Relaxed crystal structures

Y3C (C2/m), relaxed in r2SCAN+D4:
{"group": "C2/m", "cell": {"a": 6.276, "b": 10.849, "c": 6.436, "beta": 109.49}, "sites": [["C", "4g", 0, 0.1655, 0], ["Y", "4i", 0.2296, 0, 0.2341], ["Y", "8j", 0.2488, 0.3265, 0.2254]]}

La2N (R-3m), relaxed in r2SCAN+D4:
{"group": "R-3m", "cell": {"a": 3.726, "c": 19.644}, "sites": [["La", "6c", 0, 0, 0.2616], ["N", "3a", 0, 0, 0]]}
